Relaxed structures: amorphous SiO2/HfO2 with an oxide layer of 75% W and 25% Zr

Each slab has the added oxide between SiO2 below and HfO2 above. Learned potentials melted, quenched and relaxed it. DFT then relaxed only its middle, for up to 12 steps.

A slab (Hf24O118Si24W6Zr2), relaxed in r2SCAN:
174
Lattice="10.5 0 0 0 10.5 0 0 0 30" pbc="T T F"
O 2.688 8.373 5.065
O 5.634 8.903 5.105
O 8.114 7.74 5.162
O 8.917 5.226 5.397
O 0.233 7.231 5.387
O 9.83 2.774 5.61
O 2.514 5.866 5.735
O 7.098 3.295 5.814
Si 9.237 6.753 5.825
Si 4.132 8.754 5.767
O 1.936 1.716 5.886
Si 1.753 7.309 5.912
Si 7.04 8.724 5.909
O 4.581 2.198 6.075
Si 8.638 3.799 6.111
O 4.945 4.82 6.056
O 7.721 10.191 6.128
Si 0.407 1.832 6.437
O 3.812 10.216 6.375
O 10.269 0.332 6.481
Si 5.612 3.394 6.479
Si 3.354 1.25 6.586
Si 3.883 5.871 6.63
O 4.424 7.41 6.655
Si 8.854 0.055 7.241
O 9.16 6.843 7.448
O 6.888 8.104 7.431
O 1.863 7.658 7.532
O 8.757 3.938 7.738
O 0.353 2.418 7.975
O 8.46 1.379 8.091
O 5.71 3.415 8.083
O 3.043 1.366 8.155
O 3.432 5.638 8.185
Si 8.254 7.881 8.303
O 9.001 9.326 8.285
Si 9.342 2.672 8.569
Si 2.546 6.866 8.81
O 3.631 7.884 9.439
O 3.339 3.616 9.47
Si 3.289 1.998 9.598
Si 4.995 3.523 9.553
O 1.479 6.427 9.938
O 8.22 7.612 9.88
O 4.908 1.925 9.971
O 9.31 2.372 10.18
O 5.501 4.515 10.732
O 2.459 1.499 10.88
Si 3.885 8.361 10.943
O 3.929 9.945 10.999
O 8.939 10.088 11.006
Si 8.893 8.445 11.138
Si 8.741 1.221 11.249
O 7.159 1.523 11.403
O 5.322 7.845 11.449
O 10.383 7.855 11.421
Si 1.267 7.006 11.453
O 2.601 7.864 11.814
Si 3.332 0.608 11.937
O 7.893 7.938 12.316
Si 5.285 4.597 12.39
O 1.294 5.792 12.536
O 9.576 1.573 12.627
Si 6.37 7.494 12.621
O 4.619 1.255 12.654
Si 6.178 1.732 12.706
O 3.708 4.573 12.848
O 6.096 5.928 12.92
O 2.243 0.084 12.99
O 6.075 3.326 13.003
O 1.143 3.11 13.658
O 6.974 0.897 13.818
O 6.033 8.499 13.892
W 2.085 4.883 13.997
O 0.793 8.576 14.065
W 10.109 2.323 14.269
Si 1.946 9.666 14.279
O 9.032 3.657 14.414
O 3.324 8.742 14.511
O 0.56 5.369 14.99
O 3.011 5.997 14.976
O 9.433 0.703 15.182
O 8.511 8.43 15.33
Zr 7.59 10.318 15.331
O 2.865 3.487 15.412
W 4.914 8.707 15.385
O 1.697 0.134 15.528
Hf 10.46 7.504 15.527
O 5.179 0.014 15.569
O 5.149 7.015 15.939
O 0.143 2.576 16.137
O 7.752 3.483 16.707
Hf 9.462 4.286 16.671
O 1.532 7.265 16.708
O 9.225 6.299 16.767
O 6.996 1.03 16.916
O 6.591 9.038 16.909
O 10.194 9.065 16.932
Zr 0.298 0.417 16.977
W 3.306 3.471 17.132
Hf 3.364 6.866 17.05
O 4.335 4.876 17.223
O 4.008 8.879 17.167
O 4.23 1.929 17.431
Hf 8.252 7.979 17.518
Hf 5.267 0.118 17.718
O 1.761 4.144 17.852
Hf 7.732 2.282 18.314
O 1.789 0.472 18.449
O 9.337 0.937 18.43
O 9.278 3.715 18.627
O 7.476 6.835 18.929
O 3.157 6.605 19.001
O 9.13 8.753 19.174
O 6.697 0.435 19.347
O 6.366 3.434 19.407
O 4.15 0.043 19.532
O 3.657 3.582 19.623
Hf 1.536 5.175 19.715
O 10.298 6.086 19.977
W 2.24 0.06 20.172
Hf 9.052 0.016 20.298
O 0.762 3.612 20.534
Hf 8.612 7.173 20.476
W 5.082 3.629 20.645
O 0.47 10.247 20.572
Hf 9.359 3.855 20.677
O 5.395 8.513 20.745
O 8.46 1.992 20.82
Hf 4.09 7.072 20.754
O 5.274 5.409 21.026
O 2.716 8.93 21.043
Hf 5.634 10.432 20.978
O 2.5 1.521 21.095
O 8.072 5.34 21.232
O 2.59 5.67 21.277
O 7.883 9.1 21.258
O 5.387 1.98 21.385
O 4.023 0.174 22.833
O 9.272 0.176 22.832
O 4.018 3.684 22.83
O 9.269 3.676 22.832
O 4.024 7.176 22.83
O 9.273 7.179 22.829
O 1.496 0.178 23.027
O 6.746 0.176 23.023
O 1.493 3.677 23.027
O 6.743 3.677 23.026
O 1.499 7.179 23.021
O 6.748 7.178 23.029
Hf 2.609 1.928 23.316
Hf 7.86 1.927 23.316
Hf 2.612 5.428 23.314
Hf 7.86 5.427 23.315
Hf 2.615 8.928 23.316
Hf 7.865 8.928 23.317
Hf 0.027 0.175 24.415
Hf 5.28 0.175 24.414
Hf 0.023 3.676 24.416
Hf 5.272 3.678 24.413
Hf 0.03 7.177 24.411
Hf 5.277 7.177 24.416
O 1.173 1.926 24.843
O 3.983 1.933 24.785
O 6.423 1.926 24.839
O 9.232 1.928 24.789
O 1.173 5.428 24.837
O 3.98 5.43 24.79
O 6.422 5.426 24.84
O 9.233 5.43 24.786
O 1.18 8.926 24.839
O 3.988 8.927 24.79
O 6.429 8.929 24.841
O 9.239 8.929 24.789

A slab (Hf24O118Si24W6Zr2), relaxed in r2SCAN:
174
Lattice="10.5 0 0 0 10.5 0 0 0 31" pbc="T T F"
O 8.064 9.692 5.494
O 6.904 7.275 5.736
O 8.141 2.042 5.936
O 1.685 6.778 6.005
O 9.667 7.594 6.01
O 1.143 9.414 5.999
O 4.306 6.373 6.132
Si 8.178 8.204 6.199
O 1.596 1.596 6.313
O 2.412 4.269 6.373
Si 8.206 0.493 6.489
Si 0.683 7.931 6.533
O 10.346 3.455 6.688
Si 2.838 5.842 6.659
Si 5.647 7.048 6.788
Si 0.858 0.258 6.881
Si 1.409 3.101 6.946
O 9.749 0.4 7.003
Si 8.802 3.103 7.012
O 8.108 4.556 7.187
O 5.395 8.51 7.517
O 6.993 0.261 7.584
O 7.948 8.412 7.82
O 6.148 6.028 7.936
O 0.767 7.976 8.164
O 2.857 6.079 8.253
Si 6.639 9.309 8.252
O 8.52 2.298 8.409
O 1.36 10.481 8.404
O 1.627 2.932 8.533
Si 7.375 5.182 8.504
O 8.665 5.763 9.301
Si 0.899 9.18 9.254
O 6.852 3.969 9.438
Si 7.798 2.682 9.795
Si 2.524 3.163 9.84
O 3.642 4.345 9.815
Si 3.373 5.976 9.814
O 6.128 9.34 9.78
O 10.001 9.419 10.107
O 3.315 1.802 10.246
O 4.581 7.071 10.19
O 2.023 8.882 10.389
O 6.927 1.495 10.475
O 7.129 7.186 10.588
Si 5.79 8.033 10.715
Si 8.458 6.333 10.792
O 8.818 3.057 11.03
O 1.368 3.39 10.961
O 2.336 6.184 11.034
O 9.798 7.093 11.235
Si 9.77 8.683 11.557
Si 3.474 1.389 11.801
Si 6.475 1.496 12.037
O 8.044 5.314 11.953
Si 2.015 9.194 12
O 4.971 1.031 12.139
O 2.53 0.184 12.211
O 5.79 8.635 12.246
Si 8.185 3.789 12.345
O 8.412 8.88 12.375
Si 1.597 3.249 12.543
O 4.417 5.08 12.5
O 0.479 9.101 12.523
O 6.748 3.015 12.643
O 3.086 2.641 12.76
O 2.852 8.17 12.89
O 7.175 0.424 13.012
Zr 2.666 6.217 13.007
Si 7.036 9.302 13.088
O 0.573 2.161 13.196
O 1.446 4.648 13.282
O 9.055 3.716 13.687
W 5.124 4.898 14.148
O 6.716 5.496 14.244
Si 10.117 2.709 14.344
O 6.937 8.866 14.655
O 4.037 6.122 14.806
O 9.203 1.472 14.952
O 1.263 6.294 15.251
O 4.836 3.467 15.362
O 0.364 3.351 15.609
W 0.707 5.092 16.37
O 2.39 0.669 16.525
O 7.278 6.718 16.522
W 7.384 8.494 16.478
W 8.351 1.659 16.558
O 9.419 5.305 16.577
O 7.265 0.306 16.652
O 7.457 3.192 16.714
O 2.543 4.028 16.788
O 9.04 8.758 16.754
W 4.244 3.638 17.151
O 5.35 5.025 17.572
O 4.835 2.054 17.667
O 9.619 1.755 17.78
Zr 7.713 5.072 17.773
O 3.792 9.002 17.78
W 2.452 10.194 17.927
O 1.028 5.692 18.005
O 6.507 8.733 18.04
O 0.986 9.158 17.995
O 9.012 4.204 19.175
O 3.866 3.763 19.271
O 7.002 6.265 19.268
O 3.854 0.345 19.371
O 1.486 0.684 19.389
O 6.485 3.628 19.51
O 9.358 7.196 19.472
Hf 5.118 9.144 19.496
O 6.421 0.363 19.63
O 9.397 0.105 19.696
O 1.049 3.658 19.652
O 4.414 7.197 19.699
Hf 10.389 1.972 19.756
Hf 5.184 5.373 19.828
Hf 10.456 8.847 19.843
Hf 5.214 1.991 19.86
Hf 0.082 5.554 19.895
O 1.375 7.257 19.918
Hf 7.86 0.127 21.047
Hf 7.865 7.145 21.006
Hf 2.567 0.309 21.136
O 8.916 2.106 21.094
Hf 2.498 3.703 21.067
Hf 7.823 3.813 21.066
Hf 2.865 7.23 21.149
O 6.441 8.824 21.233
O 3.715 9.1 21.17
O 3.735 2.042 21.277
O 3.731 5.351 21.289
O 8.942 8.851 21.346
O 9.025 5.468 21.382
O 1.136 1.937 21.542
O 6.425 2.042 21.549
O 6.393 5.449 21.537
O 1.133 9.26 21.48
O 1.226 5.372 21.572
O 2.317 0.225 23.179
O 7.566 0.231 23.187
O 2.317 3.731 23.18
O 7.572 3.728 23.188
O 2.321 7.227 23.18
O 7.572 7.221 23.185
O 5.04 0.23 23.382
O 10.286 0.227 23.371
O 5.042 3.727 23.373
O 10.293 3.731 23.384
O 5.045 7.227 23.381
O 10.293 7.231 23.377
Hf 0.902 1.977 23.66
Hf 6.157 1.979 23.671
Hf 0.907 5.481 23.665
Hf 6.159 5.476 23.668
Hf 0.906 8.981 23.662
Hf 6.155 8.979 23.668
Hf 3.566 0.227 24.767
Hf 8.82 0.227 24.768
Hf 3.569 3.727 24.764
Hf 8.82 3.728 24.775
Hf 3.569 7.226 24.768
Hf 8.822 7.228 24.77
O 2.27 1.977 25.132
O 7.523 1.982 25.147
O 2.271 5.483 25.142
O 7.523 5.477 25.146
O 2.273 8.979 25.137
O 7.526 8.977 25.138
O 4.711 1.982 25.192
O 9.965 1.973 25.188
O 4.713 5.473 25.187
O 9.967 5.483 25.193
O 4.715 8.977 25.192
O 9.968 8.98 25.19

A slab (Hf24O118Si24W6Zr2), relaxed in r2SCAN:
174
Lattice="10.5 0 0 0 10.5 0 0 0 30" pbc="T T F"
O 3.106 8.949 5.038
O 0.48 10.253 5.067
O 5.95 8.423 5.19
O 4.925 0.256 5.519
O 8.492 9.428 5.626
Si 4.584 9.181 5.716
O 8.967 1.576 5.768
Si 1.683 9.349 5.761
Si 9.61 0.079 5.946
O 7.892 6.78 5.864
Si 7.364 8.308 6.034
O 0.907 7.991 6.155
O 6.48 2.259 6.282
O 8.209 4.13 6.458
O 10.202 5.732 6.577
Si 5.309 1.259 6.723
Si 8.014 2.541 6.69
Si 8.597 5.654 6.808
O 3.987 2.076 7.091
O 2.145 10.183 7.073
Si 0.682 6.831 7.233
O 4.511 8.769 7.31
O 10.131 0.107 7.503
O 2.105 6.207 7.605
O 7.072 8.589 7.617
O 5.833 0.377 7.986
Si 1.116 0.447 8.066
O 1.533 2.036 8.052
O 8.243 2.182 8.262
Si 3.064 2.583 8.29
Si 5.747 9.278 8.256
O 3.358 4.165 8.357
O 8.265 6.064 8.358
O 0.012 7.313 8.638
Si 2.675 5.5 8.925
O 3.964 6.436 9.34
Si 9.33 6.567 9.444
O 3.604 1.829 9.612
O 1.156 10.472 9.591
O 5.337 8.766 9.71
Si 7.75 2.31 9.812
O 6.371 3.196 9.836
O 9.926 5.189 10.001
Si 4.153 7.753 10.227
O 2.681 8.434 10.157
O 1.973 5.095 10.345
O 7.322 0.876 10.496
O 8.785 7.498 10.642
O 6.472 5.818 10.652
Si 1.903 9.687 10.768
O 8.747 3.089 10.868
Si 3.549 1.582 11.195
W 5.877 4.335 11.245
Si 9.648 4.386 11.361
O 4.135 4.49 11.44
O 2.982 0.114 11.53
Si 6.388 0.643 11.829
O 5.076 1.618 11.753
Si 2.137 4.229 11.759
O 4.523 7.508 11.781
O 0.792 9.239 11.822
O 2.58 2.657 11.862
O 0.517 3.934 12.028
Si 8.534 7.073 12.197
O 6 9.636 12.18
O 8.958 5.505 12.364
O 7.04 7.292 12.704
Si 5.674 8.143 12.73
O 6.651 4.063 12.844
O 7.191 1.204 13.086
O 9.389 8.12 13.124
Si 10.354 9.407 13.091
O 9.692 0.388 13.162
O 2.464 4.951 13.268
Si 8.498 1.156 14.005
O 5.157 8.048 14.24
O 0.817 9.253 14.435
O 4.668 3.798 14.486
O 8.557 2.669 14.586
O 1.952 2.845 14.81
W 3.151 4.492 14.923
Hf 6.788 3.729 14.956
O 8.311 0.157 15.285
O 5.8 1.793 15.55
O 6.385 5.677 15.531
O 3.583 6.09 15.544
O 0.8 6.755 15.789
Zr 5.319 7.235 16.019
W 1.016 8.421 16.046
O 5.073 9.677 16.149
O 0.444 0.921 16.355
W 1.642 2.269 16.494
O 3.278 1.138 16.7
O 2.648 8.733 16.668
W 5.132 0.775 16.816
O 3.087 3.791 16.786
O 0.39 3.506 16.905
O 7.183 3.474 16.88
Hf 9.011 0.554 17.029
O 10.127 9.044 17.109
O 6.814 8.22 17.313
O 6.947 0.335 17.678
O 4.474 7.207 18.115
O 5.078 2.111 18.428
O 9.029 2.118 18.417
O 1.782 2.261 18.554
Zr 6.988 3.69 18.742
O 1.475 7.542 18.678
O 5.21 4.72 18.765
O 8.791 4.788 18.826
Hf 3.281 8.708 18.821
W 7.032 9.075 18.828
O 5.037 9.955 18.762
Hf 3.46 3.649 18.927
O 1.718 4.785 18.907
O 1.626 10.066 18.916
O 8.803 10.119 18.882
Hf 0.009 3.627 18.958
O 8.544 7.811 19.193
Hf 10.468 8.809 19.29
O 6.213 7.945 19.995
Hf 5.051 6.283 20.101
Hf 5.163 0.989 20.23
Hf 1.766 1.024 20.282
Hf 8.72 1.156 20.306
O 6.999 2.291 20.279
Hf 8.79 6.159 20.329
Hf 1.697 6.262 20.285
O 3.494 2.253 20.433
O 3.373 7.501 20.444
O 0.008 2.245 20.478
O 6.98 10.289 20.634
O 10.446 4.921 20.731
O 3.477 4.96 20.681
O 6.935 5.272 20.65
O 10.489 7.404 20.707
O 3.466 10.237 20.72
O 10.422 10.227 20.789
O 1.698 0.894 22.392
O 5.199 0.894 22.395
O 8.699 0.895 22.395
O 1.7 6.146 22.401
O 5.199 6.142 22.398
O 8.703 6.146 22.398
O 1.703 3.619 22.59
O 5.202 3.615 22.592
O 8.702 3.619 22.595
O 1.702 8.867 22.593
O 5.203 8.865 22.589
O 8.701 8.867 22.591
Hf 3.453 4.732 22.88
Hf 6.952 4.731 22.88
Hf 10.452 4.734 22.882
Hf 3.453 9.98 22.875
Hf 6.953 9.982 22.878
Hf 10.451 9.982 22.876
Hf 1.702 2.144 23.977
Hf 5.201 2.143 23.981
Hf 8.702 2.143 23.981
Hf 1.701 7.396 23.985
Hf 5.201 7.394 23.982
Hf 8.701 7.395 23.982
O 3.451 0.848 24.346
O 10.451 0.849 24.348
O 6.952 0.848 24.352
O 3.451 3.29 24.405
O 6.95 3.289 24.407
O 10.454 3.289 24.405
O 3.453 6.099 24.354
O 6.952 6.099 24.351
O 10.45 6.1 24.356
O 3.453 8.541 24.406
O 6.95 8.54 24.406
O 10.451 8.542 24.405

A slab (Hf24O118Si24W6Zr2), relaxed in r2SCAN:
174
Lattice="10.5 0 0 0 10.5 0 0 0 30" pbc="T T F"
O 5.563 3.87 5.02
O 8.309 4.967 5.034
O 2.836 3.386 5.254
O 0.028 6.51 5.293
O 0.514 9.245 5.409
O 0.252 3.848 5.517
O 1.137 1.319 5.711
Si 7.028 4.199 5.721
Si 9.777 5.136 5.755
O 6.629 0.207 5.914
O 9.182 0.542 5.933
O 7.637 2.713 5.93
Si 4.324 3.213 5.896
O 4.456 1.588 6.024
Si 1.472 2.885 5.99
Si 0.607 7.782 6.123
O 4.326 9.26 6.073
Si 0.201 0.11 6.244
Si 7.81 1.194 6.429
O 2.194 7.564 6.441
Si 5.103 0.162 6.466
O 6.644 5.121 7.016
Si 3.623 8.075 7.012
O 4.559 6.758 7.226
O 4.365 4.037 7.318
O 9.522 5.233 7.343
O 10.154 7.907 7.447
O 1.792 2.909 7.582
Si 5.218 5.362 7.785
O 0.399 10.289 7.866
O 7.838 1.337 8.031
O 5.194 0.178 8.073
O 3.38 8.829 8.438
O 2.552 5.574 8.673
Si 10.381 8.952 8.679
Si 1.946 4.027 8.806
Si 9.406 4.917 8.913
O 8.942 3.417 9.136
Si 4.252 10.008 9.2
Si 7.917 2.172 9.402
O 0.513 4.994 9.447
O 5.296 5.13 9.364
O 0.939 7.895 9.421
O 3.09 0.507 9.687
Si 1.568 6.455 9.707
O 6.46 2.753 9.781
O 8.698 6.009 9.814
O 9.31 9.384 9.772
O 2.365 3.256 10.101
O 6.639 7.38 10.41
O 5.252 9.602 10.388
Si 5.743 4.03 10.502
O 8.568 1.274 10.558
O 0.627 0.529 10.718
Si 9.578 0.06 10.908
Si 2.207 0.336 11.047
Si 7.607 6.247 11.026
O 2.17 6.613 11.165
O 6.869 4.827 11.326
O 4.524 3.529 11.418
Si 5.798 8.413 11.367
Si 2.965 3.1 11.647
O 2.436 9.32 11.551
O 4.455 7.591 11.76
O 2.753 1.523 12
Si 2.905 7.838 12.027
O 8.247 6.686 12.417
O 9.329 9.991 12.371
O 6.7 8.792 12.613
O 2.166 3.998 12.676
O 2.562 7.721 13.563
O 0.297 6.318 13.833
O 7.581 0.984 13.988
O 10.186 1.645 13.973
W 7.505 7.48 14.032
W 9.098 0.248 14.132
Hf 1.207 4.41 14.41
O 0.392 9.155 14.409
O 5.914 7.169 14.538
W 1.129 7.603 14.795
O 8.29 8.939 14.935
O 8.298 6.218 15.034
O 2.152 5.762 15.426
O 1.707 2.898 15.524
O 9.87 4.056 15.473
O 9.522 0.392 16.048
Hf 0.015 2.257 16.212
O 2.345 8.075 16.233
O 10.282 7.343 16.296
O 3.042 0.797 16.8
Hf 9.226 5.524 16.799
O 4.796 8.884 16.865
Zr 9.382 9.06 17.095
O 7.652 7.384 17.314
Zr 2.326 6.232 17.457
O 7.429 10.004 17.531
O 4.346 3.246 17.636
O 7.72 4.362 17.636
O 0.597 5.148 17.582
Hf 2.911 9.516 17.571
O 0.784 9.605 17.612
W 6.362 8.612 17.702
Si 3.62 1.851 17.915
O 10.269 2.717 18.035
O 4.151 5.971 17.954
O 4.635 0.87 18.799
O 2.315 2.293 18.834
O 2.023 7.755 18.908
O 9.727 8.1 18.972
O 9.223 5.533 19.13
O 9.692 0.031 19.243
Hf 4.394 4.416 19.291
Hf 0.497 4.036 19.432
O 2.353 5.037 19.416
O 6.132 5.684 19.412
O 5.891 8.606 19.38
W 7.575 4.406 19.463
O 2.278 10.173 19.468
W 0.592 9.326 19.637
O 6.268 3.135 19.718
O 8.818 3.15 20.078
Hf 5.563 1.315 20.627
Hf 2.455 1.436 20.704
O 4.032 2.735 20.75
Hf 9.394 1.358 20.756
O 0.696 2.548 20.826
Hf 2.439 6.706 20.779
Hf 9.297 6.854 20.771
Hf 5.746 7.11 20.899
O 3.949 7.938 20.956
O 0.632 8.034 21.015
O 7.513 0.66 21.067
O 7.646 7.841 21.065
O 0.579 0.043 21.212
O 7.8 5.265 21.207
O 0.488 5.421 21.154
O 4.186 5.46 21.184
O 4.077 0.203 21.311
O 2.338 1.313 22.866
O 5.843 1.311 22.865
O 9.342 1.315 22.866
O 2.347 6.563 22.88
O 5.846 6.563 22.88
O 9.349 6.568 22.886
O 2.342 4.037 23.071
O 5.845 4.036 23.068
O 9.345 4.04 23.074
O 2.347 9.284 23.063
O 5.845 9.282 23.064
O 9.346 9.286 23.072
Hf 0.597 10.402 23.348
Hf 4.096 10.4 23.346
Hf 7.594 10.399 23.35
Hf 0.595 5.154 23.367
Hf 4.095 5.152 23.36
Hf 7.595 5.154 23.365
Hf 2.342 2.562 24.454
Hf 5.843 2.562 24.453
Hf 9.342 2.562 24.455
Hf 2.348 7.817 24.461
Hf 5.846 7.815 24.462
Hf 9.348 7.819 24.468
O 0.59 1.267 24.823
O 4.093 1.269 24.817
O 7.592 1.267 24.822
O 0.603 6.521 24.843
O 4.098 6.52 24.834
O 7.596 6.52 24.84
O 0.593 3.708 24.889
O 4.093 3.709 24.883
O 7.592 3.709 24.887
O 0.6 8.965 24.882
O 4.096 8.965 24.882
O 7.594 8.963 24.883

A slab (Hf24O118Si24W6Zr2), relaxed in r2SCAN:
174
Lattice="10.5 0 0 0 10.5 0 0 0 30" pbc="T T F"
O 8.124 0.929 5.145
O 9.106 3.44 5.345
O 7.974 6.078 5.289
O 0.269 1.223 5.417
O 7.489 8.835 5.362
O 5.513 0.102 5.458
Si 9.298 1.867 5.783
Si 7.098 10.354 5.807
O 2.879 0.58 5.957
O 4.642 2.486 6.05
Si 7.268 7.373 6.042
Si 8.251 4.642 6.067
O 5.643 7.14 6.082
O 1.047 9.253 6.222
Si 1.318 0.357 6.337
Si 4.408 0.924 6.341
O 6.774 4.021 6.267
O 4.247 4.987 6.304
O 2.831 7.26 6.401
Si 5.257 3.793 6.736
Si 4.265 6.544 6.724
Si 1.547 7.996 7.128
O 7.22 0.104 7.418
O 9.171 1.807 7.403
O 0.276 7.023 7.41
O 9.016 5.047 7.457
O 8.074 7.434 7.476
O 4.71 0.629 7.931
O 1.049 0.831 7.874
Si 9.333 6.546 8.03
O 5.75 8.758 8.235
O 5.366 3.629 8.349
O 4.401 6.579 8.346
O 2.059 8.61 8.535
Si 6.03 10.327 8.472
Si 10.263 1.562 8.556
O 2.837 3.448 8.909
O 0.23 3.048 8.952
Si 5.146 7.673 9.245
Si 4.303 3.612 9.604
O 9.315 6.684 9.649
O 9.86 0.584 9.776
Si 1.466 3.555 9.82
O 6.446 0.464 9.878
O 6.251 6.784 10.033
Si 2.531 8.664 10.066
O 1.354 5.11 10.164
O 4.158 8.593 10.167
O 4.469 4.963 10.542
O 1.752 9.969 10.612
O 4.442 2.452 10.763
O 2.1 7.409 10.937
Si 0.165 10.219 10.904
O 9.877 8.827 11.084
O 1.474 2.737 11.203
O 9.283 3.229 11.202
Si 5.775 5.696 11.159
Si 9.465 7.256 11.17
Si 6.441 0.165 11.452
O 6.792 4.448 11.464
Si 1.523 6.022 11.477
O 6.805 9.118 11.551
O 0.033 6.375 11.991
O 8.174 7.084 12.123
O 5.037 0.399 12.176
O 0.177 0.625 12.239
O 7.468 1.237 12.191
Si 4.189 1.775 12.228
W 7.894 3.112 12.15
Si 1.237 1.828 12.529
O 5.668 6.692 12.452
Si 6.834 7.855 12.58
O 2.752 1.293 12.726
O 2.408 5.422 12.664
O 4.819 2.741 13.413
O 8.408 3.56 13.714
O 0.719 2.527 13.849
O 6.796 8.58 14.017
Zr 2.341 5.731 14.62
O 9.624 9.168 14.649
O 1.189 7.403 14.816
O 6.326 1.246 15.041
Zr 8.079 10.453 14.968
O 0.64 4.678 15.092
O 4.129 6.881 15.178
O 9.273 1.493 15.347
W 5.025 2.348 15.281
W 10.406 3.041 15.532
O 3.495 1.586 15.629
O 5.893 3.926 15.85
O 3.295 4.412 15.83
Hf 5.839 8.251 15.845
O 1.19 10.29 15.836
W 0.393 8.625 15.864
O 4.55 9.67 15.953
O 6.681 6.238 16.114
O 9.043 3.898 16.422
O 7.359 9.497 16.411
Hf 4.748 5.563 16.575
O 0.965 2.529 16.819
Hf 2.958 10.299 16.857
O 9.805 7.951 17.101
O 2.045 8.404 17.14
Hf 7.552 4.824 17.235
O 5.289 2.125 17.426
O 5.081 7.452 17.667
O 2.754 0.979 18.42
O 5.274 4.854 18.4
O 8.074 6.042 18.641
O 3.866 9.356 18.839
O 7.196 3.486 18.874
O 0.53 4.291 18.862
Hf 1.457 2.567 18.995
W 5.419 2.887 19.036
O 0.265 9.41 18.962
Hf 1.954 8.214 19.138
O 7.036 8.547 19.098
O 3.609 3.392 19.324
O 10.29 1.645 19.378
Hf 9.16 8.005 19.374
O 0.492 6.941 19.504
W 5.368 8.08 19.462
O 3.384 6.86 19.647
O 5.301 1.431 20.08
Hf 3.585 0.311 20.42
Hf 0.22 0.153 20.531
Hf 3.865 5.121 20.476
Hf 0.121 5.238 20.508
Hf 7.447 5.193 20.475
O 5.733 6.591 20.461
O 1.978 1.477 20.759
O 5.612 4.043 20.908
O 8.901 6.628 20.851
O 5.125 9.225 20.9
O 9.156 9.343 20.903
O 2.051 9.359 20.875
O 9.002 4.048 20.962
O 2.014 4.465 20.996
O 0.266 0.027 22.618
O 3.766 0.034 22.614
O 7.266 0.034 22.616
O 0.27 5.277 22.621
O 3.767 5.285 22.619
O 7.266 5.286 22.622
O 0.268 2.751 22.812
O 3.767 2.759 22.815
O 7.27 2.76 22.809
O 0.267 8.001 22.803
O 3.768 8.008 22.817
O 7.266 8.008 22.815
Hf 2.017 3.872 23.104
Hf 5.518 3.877 23.1
Hf 9.02 3.874 23.103
Hf 2.016 9.121 23.096
Hf 5.516 9.124 23.102
Hf 9.018 9.123 23.097
Hf 0.266 1.283 24.203
Hf 3.766 1.286 24.2
Hf 7.267 1.29 24.199
Hf 0.267 6.538 24.201
Hf 3.766 6.536 24.205
Hf 7.266 6.54 24.206
O 2.015 2.433 24.632
O 5.519 2.437 24.624
O 9.017 2.436 24.629
O 2.019 5.244 24.576
O 5.515 5.245 24.574
O 9.017 5.246 24.574
O 2.012 7.686 24.627
O 5.517 7.687 24.633
O 9.02 7.688 24.626
O 2.015 10.491 24.568
O 5.514 10.496 24.571
O 9.016 10.493 24.57
